Relaxed structures: I4/mmm Sr2TiO4(001) on P63/mmc WSe2(0001)

3 cells of Sr2TiO4(001) on 5 of WSe2(0001), with [1-10] along [1-100]; the film is strained by +4.1% and +0.2% in the plane and −1.1% along its normal. The learned potential PET-MAD placed the film on the substrate, for up to three pairs of terminations. DFT then relaxed up to 6 Å on each side of the interface, with the rest of the substrate held and the rest of the film rigid, and the same atoms of each slab alone.

The strained slab of I4/mmm Sr2TiO4(001) alone (36 O, 18 Sr and 9 Ti atoms), relaxed in r2SCAN+rVV10:
63
Lattice="0 5.7146 0 -8.2483 -2.8573 0 0 0 30.24" pbc="T T F"
O -8.092 -2.514 6.975
O -5.346 0.346 6.976
O -2.597 3.201 6.975
Sr -8.094 0.526 7.16
Sr -2.597 0.526 7.159
Sr -5.346 3.382 7.159
Ti -8.095 -2.363 8.89
O -6.733 -1.015 8.9
O -3.959 -1.015 8.899
Ti -5.345 0.494 8.89
O -6.709 1.842 8.902
O -3.984 1.843 8.901
O -1.21 1.842 8.899
Ti -2.596 3.351 8.889
O -1.234 4.7 8.898
Sr -8.094 0.473 10.713
Sr -2.595 0.472 10.713
Sr -5.345 3.331 10.713
O -8.096 -2.485 10.874
O -5.346 0.37 10.874
O -2.595 3.23 10.873
O -8.094 0.428 13.149
O -2.595 0.428 13.149
O -5.345 3.285 13.149
Sr -8.094 -2.426 13.324
Sr -5.344 0.432 13.324
Sr -2.595 3.289 13.324
O -6.72 -0.999 15.117
O -3.97 -1 15.119
Ti -8.094 0.43 15.118
Ti -2.595 0.43 15.118
O -6.72 1.858 15.119
O -3.97 1.858 15.117
O -1.221 1.858 15.119
Ti -5.344 3.288 15.118
O -1.221 4.715 15.117
Sr -8.094 -2.426 16.913
Sr -5.344 0.431 16.913
Sr -2.595 3.288 16.913
O -8.094 0.431 17.087
O -2.595 0.431 17.087
O -5.345 3.288 17.087
O -8.104 -2.437 19.366
O -5.354 0.42 19.366
O -2.605 3.277 19.366
Sr -8.088 0.439 19.535
Sr -2.589 0.439 19.535
Sr -5.338 3.296 19.535
O -6.724 -1.005 21.346
O -3.969 -0.997 21.344
O -6.719 1.86 21.344
O -3.975 1.852 21.346
O -1.22 1.86 21.344
O -1.225 4.709 21.346
Ti -8.081 -2.416 21.358
Ti -5.332 0.441 21.358
Ti -2.582 3.299 21.358
Sr -8.081 0.442 23.084
Sr -2.583 0.442 23.084
Sr -5.332 3.299 23.084
O -8.108 -2.44 23.271
O -5.358 0.417 23.271
O -2.609 3.275 23.271
